Relaxed structures from a DFT study of Si at the coincidence interface of Cu(111) with two sheets of graphene

They can include metastable forms and reference structures, such as a clean host or a free molecule. Learned potentials proposed many of the starting structures, and made any amorphous part.

A periodic cell (C52Cu83Si), relaxed in r2SCAN+rVV10 with the first 38 atoms held:
136
Lattice="7.5521 4.3602 0 -7.5521 4.3602 0 0 0 22.0995" pbc="T T T"
C -0.976 0.972 15.995
C 1.734 1.643 15.992
C 3.09 1.979 15.993
C -0.589 2.314 15.988
C 0.766 2.649 15.987
C -2.912 2.985 15.992
C -1.557 3.321 15.987
C 3.477 3.32 15.992
C -5.236 3.655 15.992
C 4.833 3.656 15.995
C -3.881 3.991 15.993
C 1.154 3.991 15.98
C 2.509 4.326 15.987
C -6.204 4.662 15.993
C -1.17 4.662 15.98
C 0.186 4.997 15.978
C 5.22 4.997 15.995
C -3.493 5.333 15.992
C -2.138 5.668 15.987
C 2.897 5.668 15.988
C 4.252 6.003 15.995
C 0.573 6.339 15.98
C 1.929 6.674 15.987
C -1.75 7.01 15.988
C -0.395 7.345 15.987
C -0.008 8.686 15.992
Cu -1.072 1.363 19.25
Cu 5.219 3.543 19.25
Cu 3.962 5.725 19.25
Cu 1.446 1.365 19.251
Cu -4.851 3.544 19.251
Cu -2.331 3.541 19.253
Cu 0.188 3.544 19.256
Cu 2.705 3.545 19.253
Cu -3.59 5.722 19.251
Cu -1.074 5.722 19.256
Cu 1.443 5.726 19.256
Cu 0.183 7.905 19.253
Cu -2.326 2.094 1.231
Cu 0.193 2.094 1.232
Cu 2.709 2.094 1.233
Cu -6.101 4.276 1.232
Cu -3.585 4.275 1.23
Cu -1.067 4.274 1.233
Cu 1.452 4.274 1.23
Cu 3.969 4.274 1.23
Cu 6.486 4.275 1.228
Cu -2.325 6.455 1.231
Cu 0.191 6.454 1.233
Cu 2.709 6.454 1.232
Cu -1.061 1.371 3.282
Cu 1.455 1.371 3.29
Cu -2.322 3.55 3.282
Cu -4.836 3.552 3.283
Cu 0.199 3.552 3.283
Cu 2.713 3.552 3.283
Cu 5.232 3.551 3.282
Cu -3.578 5.728 3.283
Cu -1.062 5.731 3.289
Cu 1.454 5.73 3.283
Cu 3.973 5.73 3.288
Cu 0.197 7.911 3.283
Cu 0.192 0.642 5.341
Cu -3.581 2.824 5.341
Cu -1.064 2.837 5.327
Cu 1.454 2.823 5.341
Cu 3.958 2.815 5.326
Cu -4.84 5.003 5.341
Cu -2.324 5.002 5.342
Cu 0.196 5.003 5.343
Cu 2.711 5.002 5.341
Cu 5.232 5.001 5.338
Cu -1.065 7.185 5.34
Cu 1.465 7.176 5.328
Cu -2.318 2.089 7.382
Cu 0.198 2.09 7.385
Cu 2.716 2.098 7.396
Cu -6.104 4.282 7.386
Cu -3.579 4.279 7.393
Cu -1.06 4.276 7.395
Cu 1.458 4.278 7.393
Cu 3.981 4.279 7.382
Si 6.491 4.277 7.368
Cu -2.314 6.462 7.385
Cu 0.191 6.464 7.386
Cu 2.713 6.46 7.394
Cu -1.06 1.364 9.408
Cu -2.321 3.546 9.422
Cu 0.199 3.547 9.426
Cu -4.843 3.554 9.425
Cu 2.725 3.551 9.427
Cu 5.245 3.557 9.408
Cu -3.573 5.735 9.43
Cu -1.059 5.722 9.447
Cu 1.453 5.733 9.425
Cu 3.966 5.735 9.44
Cu 0.192 7.919 9.413
Cu 1.467 1.379 9.453
C 0.293 1.311 12.703
C 1.649 1.647 12.692
C -2.03 1.983 12.709
C -0.675 2.318 12.704
C -4.354 2.654 12.695
C -2.998 2.989 12.699
C 2.036 2.989 12.692
C 3.391 3.325 12.699
C -5.322 3.66 12.691
C -0.287 3.659 12.691
C 1.068 3.995 12.689
C 6.102 3.995 12.712
C -2.611 4.331 12.691
C 7.458 4.33 12.707
C -1.256 4.666 12.69
C 3.779 4.666 12.705
C -4.935 5.002 12.69
C 5.134 5.001 12.714
C -3.579 5.337 12.69
C 1.455 5.337 12.689
C 2.811 5.673 12.697
C -0.869 6.008 12.692
C 0.487 6.343 12.692
C -3.192 6.679 12.698
C -1.837 7.014 12.703
C 0.874 7.685 12.696
Cu 0.187 0.639 21.284
Cu -3.591 2.817 21.285
Cu -1.073 2.817 21.286
Cu 1.446 2.818 21.286
Cu 3.963 2.817 21.285
Cu -4.848 4.998 21.284
Cu -2.331 4.996 21.286
Cu 0.186 4.997 21.288
Cu 2.704 4.999 21.285
Cu 5.22 4.997 21.283
Cu -1.074 7.177 21.286
Cu 1.444 7.179 21.287

A periodic cell (C52Cu84Si), relaxed in r2SCAN+rVV10 with the first 38 atoms held:
137
Lattice="7.5521 4.3602 0 -7.5521 4.3602 0 0 0 22.0995" pbc="T T T"
C -0.976 0.972 15.995
C 1.734 1.643 15.992
C 3.09 1.979 15.993
C -0.589 2.314 15.988
C 0.766 2.649 15.987
C -2.912 2.985 15.992
C -1.557 3.321 15.987
C 3.477 3.32 15.992
C -5.236 3.655 15.992
C 4.833 3.656 15.995
C -3.881 3.991 15.993
C 1.154 3.991 15.98
C 2.509 4.326 15.987
C -6.204 4.662 15.993
C -1.17 4.662 15.98
C 0.186 4.997 15.978
C 5.22 4.997 15.995
C -3.493 5.333 15.992
C -2.138 5.668 15.987
C 2.897 5.668 15.988
C 4.252 6.003 15.995
C 0.573 6.339 15.98
C 1.929 6.674 15.987
C -1.75 7.01 15.988
C -0.395 7.345 15.987
C -0.008 8.686 15.992
Cu -1.072 1.363 19.25
Cu 5.219 3.543 19.25
Cu 3.962 5.725 19.25
Cu 1.446 1.365 19.251
Cu -4.851 3.544 19.251
Cu -2.331 3.541 19.253
Cu 0.188 3.544 19.256
Cu 2.705 3.545 19.253
Cu -3.59 5.722 19.251
Cu -1.074 5.722 19.256
Cu 1.443 5.726 19.256
Cu 0.183 7.905 19.253
Cu -2.327 2.087 1.203
Cu 0.191 2.094 1.206
Cu 2.709 2.093 1.198
Cu -6.1 4.273 1.202
Cu -3.584 4.269 1.198
Cu -1.067 4.271 1.203
Cu 1.447 4.273 1.205
Cu 3.968 4.271 1.201
Cu 6.489 4.274 1.202
Cu 2.709 6.449 1.206
Cu -2.323 6.452 1.197
Cu 0.195 6.454 1.204
Cu -1.061 1.364 3.247
Cu 1.456 1.37 3.239
Cu -4.837 3.544 3.24
Cu -2.322 3.537 3.236
Cu 2.707 3.549 3.235
Cu 5.235 3.547 3.232
Cu -3.58 5.724 3.225
Cu -1.059 5.727 3.235
Cu 1.453 5.728 3.249
Cu 3.971 5.721 3.248
Cu 0.201 7.909 3.245
Cu 0.192 3.547 3.252
Cu 3.967 2.822 5.248
Cu 0.201 0.642 5.285
Cu -3.581 2.806 5.288
Cu -1.069 2.81 5.294
Cu 1.448 2.823 5.29
Cu -4.839 4.997 5.267
Cu -2.319 4.988 5.25
Cu 0.193 4.999 5.292
Cu 2.702 4.996 5.29
Cu 5.231 4.994 5.283
Cu -1.062 7.177 5.276
Cu 1.456 7.179 5.291
Cu -2.319 2.087 7.343
Cu 0.204 2.091 7.339
Cu 2.715 2.102 7.293
Cu -6.096 4.271 7.323
Cu -3.569 4.258 7.288
Cu -1.055 4.26 7.311
Cu 1.458 4.271 7.35
Cu 3.965 4.282 7.298
Cu 6.507 4.277 7.303
Cu -2.337 6.441 7.273
Cu 0.2 6.457 7.322
Cu 2.712 6.454 7.339
Si -3.683 5.647 9.232
Cu 5.26 3.611 9.264
Cu -1.031 5.718 9.303
Cu -1.054 1.391 9.37
Cu 1.452 1.362 9.387
Cu -4.847 3.535 9.386
Cu 0.207 3.544 9.373
Cu 2.756 3.513 9.386
Cu -2.328 3.574 9.381
Cu 1.47 5.712 9.377
Cu 3.971 5.731 9.366
Cu 0.2 7.906 9.366
Cu -2.546 6.412 10.98
C 0.384 1.278 12.759
C 1.739 1.613 12.791
C -1.939 1.948 12.788
C -0.584 2.283 12.774
C -4.264 2.62 12.768
C -2.908 2.953 12.806
C 2.123 2.957 12.81
C -5.234 3.625 12.767
C -0.197 3.624 12.79
C 1.157 3.962 12.774
C 6.197 3.97 12.846
C 3.868 4.636 12.83
C -4.85 4.964 12.826
C 5.225 4.97 12.824
C 1.546 5.302 12.762
C 2.901 5.639 12.766
C 0.58 6.307 12.785
C 0.963 7.649 12.763
C -0.003 8.658 12.782
C 3.472 3.3 12.878
C -2.52 4.288 12.881
C -1.162 4.625 12.866
C -3.495 5.293 12.905
C -0.771 5.967 12.867
C -3.11 6.647 12.943
C -1.739 6.984 12.908
Cu 0.189 0.639 21.268
Cu -3.591 2.814 21.269
Cu -1.074 2.815 21.27
Cu 1.445 2.817 21.271
Cu 3.964 2.816 21.268
Cu -4.847 4.997 21.269
Cu -2.331 4.996 21.27
Cu 0.186 4.998 21.273
Cu 2.703 4.995 21.27
Cu 5.222 4.995 21.267
Cu -1.07 7.179 21.271
Cu 1.447 7.178 21.27

A slab (C52Cu83Si), relaxed in r2SCAN+rVV10 with the first 38 atoms held:
136
Lattice="7.5521 4.3602 0 -7.5521 4.3602 0 0 0 31.86" pbc="T T F"
C -0.976 0.972 9.832
C 1.734 1.643 9.83
C 3.09 1.979 9.83
C -0.589 2.314 9.825
C 0.766 2.649 9.824
C -2.912 2.985 9.829
C -1.557 3.321 9.824
C 3.477 3.32 9.829
C -5.236 3.655 9.83
C 4.833 3.656 9.832
C -3.881 3.991 9.83
C 1.154 3.991 9.818
C 2.509 4.326 9.824
C -6.204 4.662 9.83
C -1.17 4.662 9.818
C 0.186 4.997 9.815
C 5.22 4.997 9.832
C -3.493 5.333 9.83
C -2.138 5.668 9.824
C 2.897 5.668 9.825
C 4.252 6.003 9.832
C 0.573 6.339 9.818
C 1.929 6.674 9.824
C -1.75 7.01 9.825
C -0.395 7.345 9.824
C -0.008 8.686 9.829
Cu -1.072 1.363 13.087
Cu 1.446 1.365 13.088
Cu -4.851 3.544 13.088
Cu -2.331 3.541 13.09
Cu 0.188 3.544 13.093
Cu 2.705 3.545 13.09
Cu 5.219 3.543 13.087
Cu -3.59 5.722 13.088
Cu -1.074 5.722 13.093
Cu 1.443 5.726 13.093
Cu 3.962 5.725 13.087
Cu 0.183 7.905 13.09
C -0.058 0.064 6.468
C 0.33 1.405 6.467
C 1.685 1.741 6.467
C -1.994 2.076 6.467
C -0.638 2.412 6.467
C -4.318 2.747 6.467
C -2.962 3.082 6.467
C 2.073 3.082 6.466
C 3.428 3.418 6.467
C -5.286 3.753 6.467
C -0.251 3.753 6.465
C 1.104 4.088 6.465
C 6.139 4.088 6.468
C -2.575 4.424 6.467
C -1.219 4.759 6.466
C 3.815 4.759 6.467
C -4.899 5.095 6.468
C 5.171 5.095 6.468
C -3.543 5.43 6.467
C 1.492 5.43 6.466
C 2.847 5.765 6.467
C -0.832 6.101 6.466
C 0.523 6.436 6.466
C -3.156 6.772 6.467
C -1.8 7.107 6.467
C 0.911 7.778 6.467
Cu 0.186 0.636 15.127
Cu -3.59 2.818 15.126
Cu -1.072 2.817 15.127
Cu 1.446 2.817 15.128
Cu 3.962 2.818 15.126
Cu -4.85 4.997 15.126
Cu -2.334 4.997 15.128
Cu 0.186 4.997 15.13
Cu 2.706 4.999 15.128
Cu 5.223 4.998 15.124
Cu -1.074 7.177 15.127
Cu 1.445 7.177 15.128
Cu -2.326 2.094 17.176
Cu 0.191 2.092 17.175
Cu 2.709 2.094 17.177
Cu -6.102 4.272 17.179
Cu -3.588 4.275 17.179
Cu -1.069 4.274 17.175
Cu 1.452 4.275 17.175
Cu 3.971 4.274 17.177
Cu 6.485 4.271 17.178
Cu -2.328 6.455 17.179
Cu 0.191 6.454 17.178
Cu 2.71 6.456 17.178
Cu -1.064 1.367 19.231
Cu 1.453 1.366 19.233
Cu -4.84 3.549 19.242
Cu 0.195 3.549 19.224
Cu 5.229 3.55 19.241
Cu -2.325 3.55 19.231
Cu 2.715 3.551 19.232
Cu -3.583 5.73 19.24
Cu -1.067 5.731 19.233
Cu 1.456 5.731 19.232
Cu 3.972 5.73 19.238
Cu 0.194 7.907 19.24
Cu 0.192 0.64 21.297
Cu -3.586 2.821 21.3
Cu -1.07 2.819 21.275
Cu 1.453 2.82 21.276
Cu 3.968 2.822 21.3
Cu -4.844 5 21.3
Cu -2.326 5.001 21.297
Cu 0.192 5.004 21.276
Cu 2.709 5.001 21.298
Cu 5.226 4.999 21.299
Cu -1.068 7.181 21.3
Cu 1.452 7.181 21.3
Cu -2.327 2.094 23.34
Cu 0.196 2.109 23.334
Cu 2.717 2.092 23.341
Cu -1.052 4.27 23.334
Cu 1.443 4.27 23.334
Cu 0.194 6.463 23.341
Cu -6.098 4.286 23.358
Cu -3.571 4.271 23.357
Cu 3.963 4.272 23.357
Cu 6.489 4.287 23.357
Cu -2.314 6.452 23.358
Cu 2.705 6.452 23.358
Cu -1.047 1.397 25.404
Cu 1.444 1.396 25.405
Cu 2.687 3.55 25.403
Cu -4.837 3.551 25.386
Cu -2.29 3.55 25.404
Si 0.2 3.552 25.425
Cu 5.233 3.551 25.386
Cu -3.579 5.732 25.382
Cu -1.045 5.708 25.405
Cu 1.441 5.707 25.403
Cu 3.976 5.732 25.38
Cu 0.198 7.91 25.382

A slab (C52Cu83Si), relaxed in r2SCAN+rVV10 with the first 38 atoms held:
136
Lattice="7.5521 4.3602 0 -7.5521 4.3602 0 0 0 31.86" pbc="T T F"
C -0.976 0.972 9.832
C 1.734 1.643 9.83
C 3.09 1.979 9.83
C -0.589 2.314 9.825
C 0.766 2.649 9.824
C -2.912 2.985 9.829
C -1.557 3.321 9.824
C 3.477 3.32 9.829
C -5.236 3.655 9.83
C 4.833 3.656 9.832
C -3.881 3.991 9.83
C 1.154 3.991 9.818
C 2.509 4.326 9.824
C -6.204 4.662 9.83
C -1.17 4.662 9.818
C 0.186 4.997 9.815
C 5.22 4.997 9.832
C -3.493 5.333 9.83
C -2.138 5.668 9.824
C 2.897 5.668 9.825
C 4.252 6.003 9.832
C 0.573 6.339 9.818
C 1.929 6.674 9.824
C -1.75 7.01 9.825
C -0.395 7.345 9.824
C -0.008 8.686 9.829
Cu -1.072 1.363 13.087
Cu 1.446 1.365 13.088
Cu -4.851 3.544 13.088
Cu -2.331 3.541 13.09
Cu 0.188 3.544 13.093
Cu 2.705 3.545 13.09
Cu 5.219 3.543 13.087
Cu -3.59 5.722 13.088
Cu -1.074 5.722 13.093
Cu 1.443 5.726 13.093
Cu 3.962 5.725 13.087
Cu 0.183 7.905 13.09
C 0.003 0.064 6.465
C 0.39 1.405 6.464
C 1.746 1.741 6.464
C -1.934 2.076 6.465
C -0.578 2.412 6.464
C -4.257 2.747 6.465
C -2.902 3.083 6.465
C 2.133 3.082 6.464
C 3.488 3.418 6.464
C -5.226 3.753 6.465
C -0.191 3.753 6.463
C 1.165 4.089 6.463
C 6.199 4.089 6.465
C -2.515 4.424 6.464
C -1.159 4.76 6.463
C 3.876 4.759 6.465
C -4.838 5.095 6.465
C 5.231 5.095 6.465
C -3.483 5.43 6.464
C 1.552 5.43 6.463
C 2.907 5.766 6.464
C -0.772 6.101 6.463
C 0.584 6.437 6.463
C -3.095 6.772 6.464
C -1.74 7.107 6.464
C 0.971 7.778 6.464
Cu 0.186 0.638 15.127
Cu -3.591 2.817 15.126
Cu -1.073 2.817 15.127
Cu 1.446 2.816 15.128
Cu 3.962 2.817 15.127
Cu -4.849 4.997 15.127
Cu -2.332 4.997 15.128
Cu 0.185 4.997 15.13
Cu 2.703 4.997 15.127
Cu 5.22 4.997 15.126
Cu -1.074 7.179 15.127
Cu 1.443 7.178 15.128
Cu -2.326 2.095 17.177
Cu 0.191 2.095 17.175
Cu 2.709 2.094 17.178
Cu -6.103 4.274 17.178
Cu -3.584 4.273 17.178
Cu -1.068 4.273 17.18
Cu 1.45 4.275 17.178
Cu 3.967 4.274 17.177
Cu 6.485 4.274 17.178
Cu -2.326 6.453 17.176
Cu 0.192 6.454 17.178
Cu 2.709 6.455 17.174
Cu -1.061 1.371 19.233
Cu 1.454 1.369 19.233
Cu -4.839 3.55 19.234
Cu -2.323 3.549 19.241
Cu 0.196 3.548 19.234
Cu 5.23 3.549 19.233
Cu 2.713 3.55 19.24
Cu -3.578 5.731 19.233
Cu -1.064 5.731 19.234
Cu 1.455 5.73 19.235
Cu 3.972 5.73 19.234
Cu 0.196 7.91 19.24
Cu 0.195 0.643 21.297
Cu -3.586 2.82 21.299
Cu -1.065 2.822 21.296
Cu 1.451 2.822 21.297
Cu 3.971 2.822 21.297
Cu -4.841 5.016 21.283
Cu -2.324 5.002 21.297
Cu 0.181 4.995 21.282
Cu 2.71 5.005 21.297
Cu 5.241 4.995 21.282
Cu -1.065 7.181 21.297
Cu 1.455 7.18 21.297
Cu -2.33 2.1 23.347
Cu -6.094 4.267 23.346
Cu -3.582 4.268 23.347
Cu 1.46 4.283 23.346
Cu 3.965 4.284 23.346
Cu 0.204 6.459 23.346
Si 2.712 6.456 23.338
Cu 0.196 2.098 23.352
Cu 2.715 2.096 23.354
Cu -1.063 4.277 23.356
Cu 6.489 4.278 23.354
Cu -2.32 6.457 23.352
Cu -1.067 1.373 25.39
Cu 1.455 1.366 25.388
Cu -4.838 3.541 25.384
Cu 2.714 3.54 25.412
Cu -2.312 3.555 25.419
Cu 0.2 3.555 25.394
Cu 5.228 3.552 25.388
Cu -3.58 5.725 25.39
Cu -1.057 5.731 25.394
Cu 1.464 5.735 25.384
Cu 3.965 5.735 25.384
Cu 0.188 7.916 25.412

A slab (C52Cu84Si), relaxed in r2SCAN+rVV10 with the first 38 atoms held:
137
Lattice="7.5521 4.3602 0 -7.5521 4.3602 0 0 0 31.86" pbc="T T F"
C -0.976 0.972 9.832
C 1.734 1.643 9.83
C 3.09 1.979 9.83
C -0.589 2.314 9.825
C 0.766 2.649 9.824
C -2.912 2.985 9.829
C -1.557 3.321 9.824
C 3.477 3.32 9.829
C -5.236 3.655 9.83
C 4.833 3.656 9.832
C -3.881 3.991 9.83
C 1.154 3.991 9.818
C 2.509 4.326 9.824
C -6.204 4.662 9.83
C -1.17 4.662 9.818
C 0.186 4.997 9.815
C 5.22 4.997 9.832
C -3.493 5.333 9.83
C -2.138 5.668 9.824
C 2.897 5.668 9.825
C 4.252 6.003 9.832
C 0.573 6.339 9.818
C 1.929 6.674 9.824
C -1.75 7.01 9.825
C -0.395 7.345 9.824
C -0.008 8.686 9.829
Cu -1.072 1.363 13.087
Cu 1.446 1.365 13.088
Cu -4.851 3.544 13.088
Cu -2.331 3.541 13.09
Cu 0.188 3.544 13.093
Cu 2.705 3.545 13.09
Cu 5.219 3.543 13.087
Cu -3.59 5.722 13.088
Cu -1.074 5.722 13.093
Cu 1.443 5.726 13.093
Cu 3.962 5.725 13.087
Cu 0.183 7.905 13.09
Si 0.991 5.822 4.295
C 1.479 5.321 6.264
C 0.48 6.354 6.254
C 1.068 3.976 6.405
C 2.839 5.673 6.416
C -0.881 6.001 6.41
C 0.89 7.699 6.4
C 0.302 1.31 6.509
C 1.655 1.644 6.51
C -2.019 1.979 6.535
C -0.666 2.317 6.525
C -4.336 2.652 6.49
C -2.99 2.984 6.545
C 2.041 2.981 6.473
C 3.397 3.323 6.48
C -5.313 3.663 6.479
C -0.282 3.652 6.479
C 6.113 3.992 6.475
C -2.605 4.331 6.544
C 7.47 4.333 6.468
C -1.259 4.663 6.488
C 3.793 4.664 6.476
C -4.929 4.998 6.526
C 5.15 4.998 6.51
C -3.575 5.335 6.535
C -3.192 6.677 6.51
C -1.835 7.011 6.472
Cu 0.185 0.638 15.126
Cu -3.592 2.817 15.126
Cu -1.074 2.816 15.127
Cu 1.445 2.817 15.127
Cu 3.962 2.816 15.126
Cu -4.85 4.997 15.126
Cu -2.333 4.996 15.127
Cu 0.185 4.997 15.129
Cu 2.703 4.997 15.127
Cu 5.22 4.997 15.124
Cu -1.074 7.177 15.127
Cu 1.443 7.178 15.127
Cu -2.328 2.093 17.176
Cu 0.19 2.093 17.177
Cu 2.708 2.093 17.177
Cu -6.104 4.274 17.177
Cu -3.586 4.273 17.177
Cu -1.069 4.273 17.178
Cu 1.449 4.273 17.178
Cu 3.966 4.273 17.176
Cu 6.483 4.274 17.176
Cu -2.327 6.453 17.177
Cu 0.19 6.454 17.178
Cu 2.707 6.453 17.177
Cu -1.07 1.366 19.234
Cu 1.448 1.366 19.234
Cu -4.846 3.546 19.234
Cu -2.328 3.546 19.234
Cu 0.189 3.546 19.234
Cu 2.707 3.546 19.234
Cu 5.224 3.546 19.234
Cu -3.587 5.726 19.234
Cu -1.07 5.726 19.234
Cu 1.448 5.726 19.234
Cu 3.965 5.726 19.234
Cu 0.189 7.907 19.234
Cu 0.189 0.639 21.291
Cu -3.587 2.82 21.291
Cu -1.069 2.82 21.291
Cu 1.448 2.82 21.291
Cu 3.965 2.82 21.291
Cu -4.846 5 21.291
Cu -2.328 5 21.291
Cu 0.189 5 21.291
Cu 2.707 5 21.291
Cu 5.224 5 21.291
Cu -1.069 7.18 21.291
Cu 1.448 7.18 21.291
Cu -2.323 2.096 23.342
Cu 0.194 2.096 23.342
Cu 2.711 2.096 23.343
Cu -6.099 4.276 23.343
Cu -3.582 4.276 23.343
Cu -1.065 4.276 23.343
Cu 1.453 4.276 23.343
Cu 3.97 4.276 23.342
Cu 6.487 4.276 23.342
Cu -2.323 6.456 23.343
Cu 0.194 6.456 23.343
Cu 2.711 6.456 23.342
Cu -1.066 1.368 25.381
Cu 1.452 1.368 25.381
Cu -4.842 3.549 25.381
Cu -2.324 3.549 25.381
Cu 0.193 3.548 25.381
Cu 2.711 3.549 25.381
Cu 5.228 3.548 25.381
Cu -3.583 5.729 25.381
Cu -1.066 5.729 25.381
Cu 1.452 5.729 25.381
Cu 3.969 5.729 25.381
Cu 0.193 7.909 25.381

A slab (C52Cu84Si, net moment 1.7 μB), relaxed in r2SCAN+rVV10 with the first 38 atoms held:
137
Lattice="7.5521 4.3602 0 -7.5521 4.3602 0 0 0 31.86" pbc="T T F"
C -0.976 0.972 9.832
C 1.734 1.643 9.83
C 3.09 1.979 9.83
C -0.589 2.314 9.825
C 0.766 2.649 9.824
C -2.912 2.985 9.829
C -1.557 3.321 9.824
C 3.477 3.32 9.829
C -5.236 3.655 9.83
C 4.833 3.656 9.832
C -3.881 3.991 9.83
C 1.154 3.991 9.818
C 2.509 4.326 9.824
C -6.204 4.662 9.83
C -1.17 4.662 9.818
C 0.186 4.997 9.815
C 5.22 4.997 9.832
C -3.493 5.333 9.83
C -2.138 5.668 9.824
C 2.897 5.668 9.825
C 4.252 6.003 9.832
C 0.573 6.339 9.818
C 1.929 6.674 9.824
C -1.75 7.01 9.825
C -0.395 7.345 9.824
C -0.008 8.686 9.829
Cu -1.072 1.363 13.087
Cu 1.446 1.365 13.088
Cu -4.851 3.544 13.088
Cu -2.331 3.541 13.09
Cu 0.188 3.544 13.093
Cu 2.705 3.545 13.09
Cu 5.219 3.543 13.087
Cu -3.59 5.722 13.088
Cu -1.074 5.722 13.093
Cu 1.443 5.726 13.093
Cu 3.962 5.725 13.087
Cu 0.183 7.905 13.09
Si 1.025 5.813 4.151
C 1.494 5.321 6.313
C 0.51 6.343 6.312
C 1.094 3.974 6.427
C 2.856 5.667 6.425
C -0.852 5.998 6.423
C 0.909 7.689 6.427
C 0.325 1.306 6.508
C 1.678 1.638 6.509
C -1.998 1.975 6.518
C -0.643 2.311 6.517
C -4.317 2.646 6.485
C -2.966 2.98 6.525
C 2.065 2.978 6.479
C 3.421 3.317 6.478
C -0.258 3.649 6.483
C -5.29 3.656 6.485
C 6.135 3.987 6.476
C -2.582 4.324 6.524
C 7.491 4.326 6.478
C -1.231 4.658 6.483
C 3.814 4.658 6.472
C -4.905 4.993 6.518
C 5.17 4.993 6.498
C -3.551 5.33 6.519
C -3.166 6.671 6.498
C -1.81 7.006 6.47
Cu 0.185 0.638 15.126
Cu -3.592 2.817 15.126
Cu -1.074 2.816 15.127
Cu 1.445 2.817 15.127
Cu 3.961 2.816 15.126
Cu -4.85 4.997 15.126
Cu -2.333 4.996 15.127
Cu 0.185 4.997 15.129
Cu 2.703 4.997 15.127
Cu 5.22 4.997 15.124
Cu -1.074 7.177 15.127
Cu 1.443 7.178 15.127
Cu -2.328 2.093 17.176
Cu 0.19 2.093 17.177
Cu 2.708 2.093 17.177
Cu -6.104 4.274 17.177
Cu -3.587 4.273 17.177
Cu -1.069 4.273 17.178
Cu 1.449 4.273 17.178
Cu 3.966 4.273 17.176
Cu 6.483 4.274 17.177
Cu -2.328 6.453 17.177
Cu 0.19 6.454 17.178
Cu 2.707 6.453 17.177
Cu -1.07 1.366 19.234
Cu 1.448 1.366 19.234
Cu -4.846 3.546 19.234
Cu -2.329 3.546 19.234
Cu 0.189 3.546 19.234
Cu 2.707 3.546 19.234
Cu 5.224 3.546 19.234
Cu -3.587 5.726 19.234
Cu -1.07 5.726 19.234
Cu 1.448 5.726 19.234
Cu 3.965 5.726 19.234
Cu 0.189 7.907 19.234
Cu 0.189 0.639 21.291
Cu -3.587 2.819 21.291
Cu -1.07 2.819 21.291
Cu 1.448 2.819 21.291
Cu 3.965 2.819 21.291
Cu -4.846 4.999 21.291
Cu -2.328 4.999 21.291
Cu 0.189 4.999 21.291
Cu 2.706 4.999 21.291
Cu 5.224 4.999 21.291
Cu -1.07 7.18 21.291
Cu 1.448 7.18 21.291
Cu -2.324 2.095 23.343
Cu 0.194 2.095 23.343
Cu 2.711 2.095 23.343
Cu -6.1 4.276 23.343
Cu -3.582 4.276 23.343
Cu -1.065 4.276 23.343
Cu 1.452 4.276 23.343
Cu 3.97 4.276 23.343
Cu 6.487 4.276 23.343
Cu -2.324 6.456 23.343
Cu 0.194 6.456 23.343
Cu 2.711 6.456 23.343
Cu -1.066 1.368 25.381
Cu 1.452 1.368 25.381
Cu -4.842 3.548 25.381
Cu -2.325 3.548 25.381
Cu 0.193 3.548 25.381
Cu 2.71 3.548 25.381
Cu 5.228 3.548 25.381
Cu -3.583 5.728 25.381
Cu -1.066 5.728 25.381
Cu 1.451 5.728 25.381
Cu 3.969 5.728 25.381
Cu 0.193 7.908 25.381
